Relaxed structures from a DFT study of Ga(NMe2)3 adsorbed on bare bixbyite In2O3(111)

They can include metastable forms and reference structures, such as a clean host or a free molecule. Learned potentials proposed many of the starting structures, and made any amorphous part.

A slab (C6GaH18In48N3O72), relaxed in r2SCAN+rVV10 with the first 40 atoms held:
148
Lattice="14.3236 0 0 -7.1618 12.4046 0 0 0 32" pbc="T T F"
O -0.072 6.263 5
O 1.769 9.211 5
O -1.705 9.331 5
O 3.417 6.011 5.369
O -3.668 6.436 5.37
O 0.243 12.359 5.369
O 10.505 0.03 5.508
O 8.788 2.981 5.468
O 1.933 3.287 5.507
O 5.347 3.3 5.468
O 7.343 6.12 5.468
O 9.039 9.083 5.508
In -0.003 8.268 5.784
In 6.966 1.944 5.857
In 9.152 5.06 5.857
In 5.36 5.396 5.857
In -1.804 5.543 5.966
In 3.259 8.071 5.965
In -1.462 11.191 5.966
In 10.611 2.016 6.104
In 3.6 2.203 6.105
In 1.517 5.307 6.093
In 7.268 8.181 6.105
In -3.327 8.433 6.094
In 1.802 11.065 6.093
In 0.326 2.225 6.333
In -5.4 11.005 6.333
In 5.066 11.575 6.333
O 1.904 0.682 6.372
O 12.775 1.308 6.37
O 6.798 10.41 6.373
O 5.116 0.781 6.595
O 11.085 4.04 6.595
O 5.277 7.579 6.595
O -0.346 4.232 6.854
O 3.665 9.989 6.854
O -3.326 10.585 6.854
O 1.596 7.308 7.069
O -1.633 7.364 7.07
O 0.03 10.133 7.069
O 7.227 2.211 7.943
O 5.444 5.057 7.962
O 8.812 5.15 7.955
O 10.524 1.813 8.233
O 3.465 2.385 8.231
O 7.476 8.202 8.236
O 1.938 4.88 8.371
O -3.927 8.293 8.357
O 1.978 11.641 8.368
O 0.312 1.988 8.471
O -5.601 11.142 8.464
O 5.272 11.673 8.473
In 5.342 1.293 8.74
In 2.047 0.824 8.835
In 12.585 1.357 8.829
In 10.533 3.985 8.752
In 5.585 7.115 8.776
In 6.848 10.215 8.81
In 0.007 4.138 8.973
In 7.162 4.132 8.964
In -3.593 10.337 8.965
In 3.561 10.325 8.983
In 1.763 6.92 9.14
In -2.054 7.44 9.109
In 0.297 10.454 9.121
In 8.715 1.146 9.175
In 3.794 4.279 9.193
In 8.971 6.976 9.179
O -1.599 9.526 9.447
O -0.31 6.281 9.468
O 1.887 8.997 9.513
O -1.929 3.398 9.583
O 5.177 9.028 9.59
O -3.255 12.377 9.585
O 6.821 0.094 9.68
O 10.854 5.88 9.709
O 3.812 6.435 9.802
O 5.528 3.099 9.974
O 8.869 3.217 9.984
O 7.115 6.068 9.967
O 1.626 0.885 10.889
O 12.726 0.951 10.88
O 7.146 10.541 10.862
O 0.344 4.037 11.099
O -3.853 10.089 11.087
O 3.492 10.641 11.125
O 9.05 0.68 11.328
O 3.233 4.127 11.305
O 9.208 7.476 11.348
O 0.29 10.333 11.414
In -0.329 6.048 11.59
O 1.54 6.997 11.551
O -1.906 7.589 11.579
In -1.785 9.675 11.583
In 2.022 9.144 11.689
In 7.032 0.084 11.803
In 10.726 6.058 11.837
In 5.389 9.621 11.801
In -1.522 2.961 11.852
In -3.843 12.229 11.871
In 11.056 0.186 11.969
In 1.795 2.702 11.986
In 3.63 6.113 11.956
In 8.626 9.468 11.976
In 8.966 2.857 12.078
In 5.175 3.158 12.069
In 7.36 6.296 12.06
In 7.161 12.398 12.167
O -1.927 4.984 12.447
O 5.575 5.223 12.428
O 6.987 2.119 12.485
O 8.988 4.953 12.478
O 3.932 8.202 12.526
O -1.894 11.579 12.467
O 3.662 1.808 12.625
O 10.907 2.244 12.586
O 6.92 8.298 12.56
O 5.389 11.449 12.946
O 0.062 1.999 12.958
O -5.471 11.322 12.96
H 0.926 6.031 13.889
H 1.463 11.357 13.924
H 0.081 7.99 13.989
N 1.773 9.259 13.965
H -0.282 9.725 14.101
N 3.014 6.108 14.182
H 3.165 10.845 14.183
H 1.664 4.47 14.3
Ga 3.301 8.063 14.305
C 0.417 8.937 14.414
C 2.119 10.619 14.412
C 1.697 5.552 14.492
H 6.184 8.406 14.735
H 5.01 5.803 14.82
H 3.989 4.361 14.885
C 4.008 5.446 15.049
H 1.429 5.69 15.548
H 0.352 8.866 15.507
H 1.99 10.737 15.493
C 5.767 8.554 15.733
N 4.33 8.7 15.677
H 3.793 5.632 16.108
H 6.229 9.462 16.148
H 6.08 7.709 16.372
H 2.646 8.971 16.909
C 3.736 8.895 16.978
H 4.1 9.822 17.446
H 3.962 8.072 17.679

A slab (C6GaH18In48N3O72), relaxed in r2SCAN+rVV10 with the first 40 atoms held:
148
Lattice="14.3236 0 0 -7.1618 12.4046 0 0 0 32" pbc="T T F"
O -0.072 6.263 5
O 1.769 9.211 5
O -1.705 9.331 5
O 3.417 6.011 5.369
O -3.668 6.436 5.37
O 0.243 12.359 5.369
O 10.505 0.03 5.508
O 8.788 2.981 5.468
O 1.933 3.287 5.507
O 5.347 3.3 5.468
O 7.343 6.12 5.468
O 9.039 9.083 5.508
In -0.003 8.268 5.784
In 6.966 1.944 5.857
In 9.152 5.06 5.857
In 5.36 5.396 5.857
In -1.804 5.543 5.966
In 3.259 8.071 5.965
In -1.462 11.191 5.966
In 10.611 2.016 6.104
In 3.6 2.203 6.105
In 1.517 5.307 6.093
In 7.268 8.181 6.105
In -3.327 8.433 6.094
In 1.802 11.065 6.093
In 0.326 2.225 6.333
In -5.4 11.005 6.333
In 5.066 11.575 6.333
O 1.904 0.682 6.372
O 12.775 1.308 6.37
O 6.798 10.41 6.373
O 5.116 0.781 6.595
O 11.085 4.04 6.595
O 5.277 7.579 6.595
O -0.346 4.232 6.854
O 3.665 9.989 6.854
O -3.326 10.585 6.854
O 1.596 7.308 7.069
O -1.633 7.364 7.07
O 0.03 10.133 7.069
O 7.225 2.206 7.948
O 5.43 5.055 7.964
O 8.796 5.142 7.951
O 10.518 1.806 8.232
O 3.466 2.387 8.233
O 7.481 8.199 8.226
O 1.923 4.872 8.371
O -3.909 8.29 8.352
O 1.974 11.624 8.371
O 0.318 2.006 8.474
O -5.601 11.142 8.462
O 5.278 11.681 8.466
In 5.342 1.287 8.741
In 10.525 3.976 8.746
In 2.044 0.825 8.825
In 12.593 1.36 8.818
In 5.577 7.116 8.767
In 6.849 10.217 8.804
In 7.154 4.131 8.97
In -0.004 4.169 9.007
In -3.593 10.328 8.962
In 3.567 10.323 8.977
In 1.768 6.918 9.1
In -2.025 7.426 9.129
In 0.31 10.434 9.133
In 8.713 1.136 9.181
In 3.784 4.276 9.207
In 8.967 6.977 9.151
O -1.59 9.521 9.449
O 5.184 9.036 9.544
O -1.927 3.398 9.564
O -0.243 6.327 9.613
O 1.889 8.959 9.567
O -3.259 12.371 9.579
O 6.819 0.077 9.679
O 10.853 5.879 9.665
O 3.776 6.433 9.781
O 5.522 3.095 9.976
O 8.868 3.216 9.988
O 7.091 6.071 9.969
O 1.617 0.888 10.877
O 12.728 0.955 10.874
O 7.143 10.527 10.861
O 0.325 4.06 11.144
O -3.859 10.084 11.08
O 3.509 10.714 11.083
O 9.038 0.683 11.331
O 3.251 4.183 11.335
O 9.181 7.477 11.306
O 0.314 10.317 11.436
O -1.966 7.58 11.575
In -1.79 9.663 11.572
In 2.111 9.209 11.733
In 7.032 0.07 11.803
In -1.539 2.933 11.837
In -0.399 6.032 11.798
In 10.667 6.047 11.787
In 5.395 9.604 11.8
In -3.846 12.224 11.852
In 11.064 0.191 11.979
In 1.797 2.713 11.956
In 3.792 6.179 11.961
O 1.495 7.036 11.997
In 8.623 9.466 11.981
In 8.959 2.846 12.085
In 5.178 3.146 12.07
In 7.368 6.31 12.066
In 7.163 12.395 12.166
O 3.919 8.227 12.296
O -2.081 4.894 12.378
O 6.979 2.101 12.497
O 8.958 4.944 12.479
O 5.63 5.189 12.476
O -1.899 11.566 12.456
O 3.654 1.804 12.593
O 10.893 2.213 12.619
O 6.941 8.298 12.613
O 5.401 11.443 12.946
O 0.068 1.998 12.956
O -5.465 11.326 12.955
Ga 1.584 7.149 13.904
H -0.342 9.605 13.893
H 2.254 4.172 14.07
N 1.714 9.106 14.064
N 3.174 6.076 14.217
N -0.139 6.289 14.174
H -1.37 8.019 14.189
H 0.367 4.212 14.29
H 3.793 9.273 14.419
H 0.694 10.91 14.43
H 4.637 7.572 14.533
C 0.521 9.831 14.512
H 3.94 4.155 14.591
H -2.174 6.514 14.617
C 2.991 4.696 14.676
C -1.245 7.083 14.725
H 2.88 10.75 14.689
H -1.243 4.621 14.805
C -0.206 4.965 14.825
C 2.86 9.661 14.809
H 5.113 5.951 15.009
C 4.281 6.66 15.001
H 0.268 9.62 15.558
H 2.665 4.634 15.721
H -1.108 7.302 15.791
H 0.131 4.997 15.867
H 2.792 9.451 15.883
H 3.986 6.86 16.038
